Relaxed structures: F-43m BeS(110) on Immm K2PtS2(001)

6 cells of BeS(110) on 4 of K2PtS2(001), with [1-10] along [010]; the film is strained by +2.6% and −1.1% in the plane and +0.2% along its normal. The learned potential PET-MAD placed the film on the substrate, for up to three pairs of terminations. DFT then relaxed up to 6 Å on each side of the interface, with the rest of the substrate held and the rest of the film rigid, and the same atoms of each slab alone.

The interface (66 Be, 40 K, 20 Pt and 106 S atoms), relaxed in r2SCAN+rVV10:
232
Lattice="0 7.0572 0 -14.4405 0 0 0 0 56" pbc="T T F"
K -12.634 3.534 7.126
K -9.024 3.534 7.126
K -5.413 3.534 7.126
K -1.803 3.534 7.126
Pt -12.639 0.002 8.645
Pt -9.029 0.002 8.645
Pt -5.419 0.002 8.645
Pt -1.809 0.002 8.645
S -10.834 1.531 8.65
S -7.224 1.531 8.65
S -3.614 1.531 8.65
S -0.004 1.531 8.65
S -10.835 5.529 8.653
S -7.224 5.529 8.653
S -3.614 5.529 8.653
S -0.004 5.529 8.653
K -12.641 3.529 10.539
K -9.031 3.529 10.539
K -5.421 3.529 10.539
K -1.811 3.529 10.539
K -10.829 0 11.534
K -7.219 0 11.534
K -3.609 0 11.534
K 0.001 0 11.534
S -12.636 1.993 13.354
S -9.025 1.993 13.354
S -5.415 1.993 13.354
S -1.805 1.993 13.354
Pt -10.83 3.529 13.354
Pt -7.22 3.529 13.354
Pt -3.61 3.529 13.354
Pt 0 3.529 13.354
S -12.636 5.064 13.354
S -9.025 5.064 13.354
S -5.415 5.064 13.354
S -1.805 5.064 13.354
K -10.83 0 15.145
K -7.22 0 15.145
K -3.61 0 15.145
K 0 0 15.145
K -12.636 3.529 16.216
K -9.025 3.529 16.216
K -5.415 3.529 16.216
K -1.805 3.529 16.216
Pt -12.636 0 18.007
Pt -9.025 0 18.007
Pt -5.415 0 18.007
Pt -1.805 0 18.007
S -10.83 1.536 18.007
S -7.22 1.536 18.007
S -3.61 1.536 18.007
S 0 1.536 18.007
S -10.83 5.522 18.007
S -7.22 5.522 18.007
S -3.61 5.522 18.007
S 0 5.522 18.007
K -12.636 3.529 19.799
K -9.025 3.529 19.799
K -5.415 3.529 19.799
K -1.805 3.529 19.799
K -10.83 0 20.87
K -7.22 0 20.87
K -3.61 0 20.87
K 0 0 20.87
S -12.636 1.993 22.661
S -9.025 1.993 22.661
S -5.415 1.993 22.661
S -1.805 1.993 22.661
Pt -10.83 3.529 22.661
Pt -7.22 3.529 22.661
Pt -3.61 3.529 22.661
Pt 0 3.529 22.661
S -12.636 5.064 22.661
S -9.025 5.064 22.661
S -5.415 5.064 22.661
S -1.805 5.064 22.661
K -14.436 7.055 24.516
K -10.832 7.055 24.494
K -7.221 7.055 24.468
K -3.604 7.055 24.493
K -12.636 3.527 25.521
K -9.033 3.529 25.478
K -5.404 3.527 25.47
K -1.788 3.527 25.506
S -10.827 1.525 27.334
S -7.223 1.516 27.293
S -3.601 1.515 27.349
S -10.827 5.523 27.339
S -7.222 5.531 27.298
Pt -5.41 7.052 27.346
S -14.425 1.524 27.387
S -14.424 5.524 27.391
S -3.601 5.532 27.354
Pt -12.627 7.053 27.39
Pt -9.025 7.052 27.352
Pt -1.792 7.052 27.388
K -5.454 3.519 28.798
K -8.994 3.521 28.882
K -1.824 3.52 28.927
K -12.564 3.519 29.046
S -10.545 1.764 31.528
S -5.721 1.76 31.549
S -0.902 1.757 31.545
S -10.545 5.253 31.529
S -0.902 5.26 31.546
S -5.721 5.258 31.55
Be -14.41 7.038 31.939
Be -9.614 7.037 31.93
Be -4.785 7.038 31.939
Be -9.672 3.508 32.121
Be -4.83 3.508 32.105
Be -0.029 3.508 32.104
Be -11.696 1.739 33.288
Be -6.889 1.738 33.289
Be -2.067 1.737 33.292
Be -11.696 5.278 33.289
Be -6.89 5.279 33.289
Be -2.067 5.28 33.292
S -12.9 7.037 33.326
S -8.099 7.037 33.318
S -3.274 7.037 33.326
S -12.887 3.508 33.365
S -8.08 3.508 33.366
S -3.255 3.508 33.37
S -10.504 1.741 35.056
S -5.693 1.741 35.056
S -0.876 1.741 35.058
Be -14.126 3.508 35.087
Be -9.312 3.508 35.089
Be -4.499 3.508 35.087
S -10.504 5.276 35.056
S -5.693 5.276 35.056
S -0.875 5.276 35.058
Be -14.118 7.037 35.071
Be -9.305 7.037 35.069
Be -4.492 7.037 35.069
Be -11.71 1.744 36.781
Be -6.896 1.744 36.781
Be -2.083 1.744 36.781
S -12.902 3.508 36.782
S -8.088 3.508 36.782
S -3.275 3.508 36.782
Be -11.71 5.272 36.781
Be -6.896 5.272 36.781
Be -2.083 5.272 36.781
S -12.902 7.037 36.782
S -8.088 7.037 36.782
S -3.275 7.037 36.782
S -10.495 1.744 38.504
S -5.681 1.744 38.504
S -0.868 1.744 38.504
Be -14.117 3.508 38.504
Be -9.303 3.508 38.504
Be -4.49 3.508 38.504
S -10.495 5.273 38.504
S -5.681 5.273 38.504
S -0.868 5.273 38.504
Be -14.117 7.037 38.504
Be -9.303 7.037 38.504
Be -4.49 7.037 38.504
Be -11.71 1.744 40.227
Be -6.896 1.744 40.227
Be -2.083 1.744 40.227
S -12.902 3.508 40.227
S -8.088 3.508 40.227
S -3.275 3.508 40.227
Be -11.71 5.272 40.227
Be -6.896 5.272 40.227
Be -2.083 5.272 40.227
S -12.902 7.037 40.227
S -8.088 7.037 40.227
S -3.275 7.037 40.227
S -10.495 1.744 41.95
S -5.681 1.744 41.95
S -0.868 1.744 41.95
Be -14.117 3.508 41.949
Be -9.303 3.508 41.949
Be -4.49 3.508 41.949
S -10.495 5.273 41.95
S -5.681 5.273 41.95
S -0.868 5.273 41.95
Be -14.117 7.037 41.949
Be -9.303 7.037 41.949
Be -4.49 7.037 41.949
Be -11.71 1.744 43.672
Be -6.896 1.744 43.672
Be -2.083 1.744 43.672
S -12.902 3.508 43.672
S -8.088 3.508 43.672
S -3.275 3.508 43.672
Be -11.71 5.272 43.672
Be -6.896 5.272 43.672
Be -2.083 5.272 43.672
S -12.902 7.037 43.672
S -8.088 7.037 43.672
S -3.275 7.037 43.672
S -10.503 1.743 45.396
S -5.689 1.743 45.396
S -0.876 1.743 45.396
Be -14.122 3.507 45.366
Be -9.308 3.507 45.366
Be -4.495 3.507 45.366
S -10.503 5.272 45.396
S -5.689 5.272 45.396
S -0.876 5.272 45.396
Be -14.122 7.036 45.366
Be -9.308 7.036 45.366
Be -4.495 7.036 45.366
S -12.901 3.508 47.098
S -8.088 3.508 47.098
S -3.274 3.508 47.098
S -12.901 7.036 47.098
S -8.088 7.036 47.098
S -3.274 7.036 47.098
Be -11.712 1.743 47.151
Be -6.898 1.743 47.151
Be -2.085 1.743 47.151
Be -11.712 5.272 47.151
Be -6.898 5.272 47.151
Be -2.085 5.272 47.151
Be -9.645 3.507 48.423
Be -4.832 3.507 48.423
Be -0.018 3.507 48.423
Be -9.645 7.036 48.423
Be -4.832 7.036 48.423
Be -0.018 7.036 48.423
S -10.554 1.742 48.898
S -5.74 1.742 48.898
S -0.927 1.742 48.898
S -10.554 5.27 48.898
S -5.74 5.27 48.898
S -0.927 5.27 48.898

The strained slab of F-43m BeS(110) alone (66 Be and 66 S atoms), relaxed in r2SCAN+rVV10:
132
Lattice="0 7.0572 0 -14.4405 0 0 0 0 30.72" pbc="T T F"
S -10.546 1.743 6.681
S -5.732 1.743 6.68
S -0.919 1.744 6.68
S -10.547 5.272 6.68
S -5.733 5.272 6.68
S -0.919 5.273 6.68
Be -9.629 3.508 7.138
Be -4.815 3.508 7.138
Be -0.001 3.508 7.138
Be -9.628 7.036 7.138
Be -4.815 7.036 7.138
Be -0.001 7.037 7.138
Be -11.71 1.744 8.421
Be -6.896 1.744 8.421
Be -2.083 1.744 8.421
Be -11.711 5.272 8.421
Be -6.897 5.272 8.421
Be -2.083 5.272 8.42
S -12.904 3.508 8.481
S -8.091 3.508 8.481
S -3.277 3.508 8.481
S -12.904 7.037 8.481
S -8.09 7.037 8.481
S -3.277 7.037 8.481
S -10.508 1.744 10.192
S -5.695 1.744 10.192
S -0.881 1.744 10.191
Be -14.124 3.508 10.215
Be -9.31 3.508 10.215
Be -4.497 3.508 10.215
S -10.509 5.272 10.191
S -5.695 5.272 10.191
S -0.882 5.273 10.191
Be -14.124 7.037 10.215
Be -9.31 7.036 10.215
Be -4.497 7.037 10.215
Be -11.712 1.744 11.915
Be -6.899 1.744 11.915
Be -2.085 1.744 11.915
S -12.904 3.509 11.915
S -8.091 3.509 11.915
S -3.277 3.509 11.915
Be -11.712 5.272 11.915
Be -6.899 5.272 11.915
Be -2.085 5.272 11.915
S -12.904 7.037 11.915
S -8.091 7.037 11.915
S -3.277 7.037 11.915
S -10.497 1.744 13.638
S -5.684 1.744 13.638
S -0.87 1.744 13.638
Be -14.119 3.508 13.638
Be -9.306 3.508 13.638
Be -4.492 3.508 13.638
S -10.497 5.273 13.638
S -5.684 5.273 13.638
S -0.87 5.273 13.638
Be -14.119 7.037 13.638
Be -9.306 7.037 13.638
Be -4.492 7.037 13.638
Be -11.712 1.744 15.361
Be -6.899 1.744 15.361
Be -2.085 1.744 15.361
S -12.904 3.509 15.361
S -8.091 3.509 15.361
S -3.277 3.509 15.361
Be -11.712 5.272 15.361
Be -6.899 5.272 15.361
Be -2.085 5.272 15.361
S -12.904 7.037 15.361
S -8.091 7.037 15.361
S -3.277 7.037 15.361
S -10.497 1.744 17.083
S -5.684 1.744 17.083
S -0.87 1.744 17.083
Be -14.119 3.508 17.083
Be -9.306 3.508 17.083
Be -4.492 3.508 17.083
S -10.497 5.273 17.083
S -5.684 5.273 17.083
S -0.87 5.273 17.083
Be -14.119 7.037 17.083
Be -9.306 7.037 17.083
Be -4.492 7.037 17.083
Be -11.712 1.744 18.806
Be -6.899 1.744 18.806
Be -2.085 1.744 18.806
S -12.904 3.509 18.806
S -8.091 3.509 18.806
S -3.277 3.509 18.806
Be -11.712 5.272 18.806
Be -6.899 5.272 18.806
Be -2.085 5.272 18.806
S -12.904 7.037 18.806
S -8.091 7.037 18.806
S -3.277 7.037 18.806
S -10.505 1.743 20.53
S -5.692 1.743 20.53
S -0.878 1.743 20.53
Be -14.124 3.508 20.5
Be -9.311 3.508 20.5
Be -4.497 3.508 20.5
S -10.505 5.272 20.53
S -5.692 5.272 20.53
S -0.878 5.272 20.53
Be -14.124 7.036 20.5
Be -9.311 7.036 20.5
Be -4.497 7.036 20.5
S -12.904 3.508 22.232
S -8.09 3.508 22.232
S -3.277 3.508 22.232
S -12.904 7.036 22.232
S -8.09 7.036 22.232
S -3.277 7.036 22.232
Be -11.714 1.743 22.285
Be -6.901 1.743 22.285
Be -2.087 1.743 22.285
Be -11.714 5.272 22.285
Be -6.901 5.272 22.285
Be -2.087 5.272 22.285
Be -9.648 3.507 23.557
Be -4.834 3.507 23.557
Be -0.021 3.507 23.557
Be -9.648 7.036 23.557
Be -4.834 7.036 23.557
Be -0.021 7.036 23.557
S -10.556 1.742 24.032
S -5.743 1.742 24.032
S -0.929 1.742 24.032
S -10.556 5.271 24.032
S -5.743 5.271 24.032
S -0.929 5.271 24.032
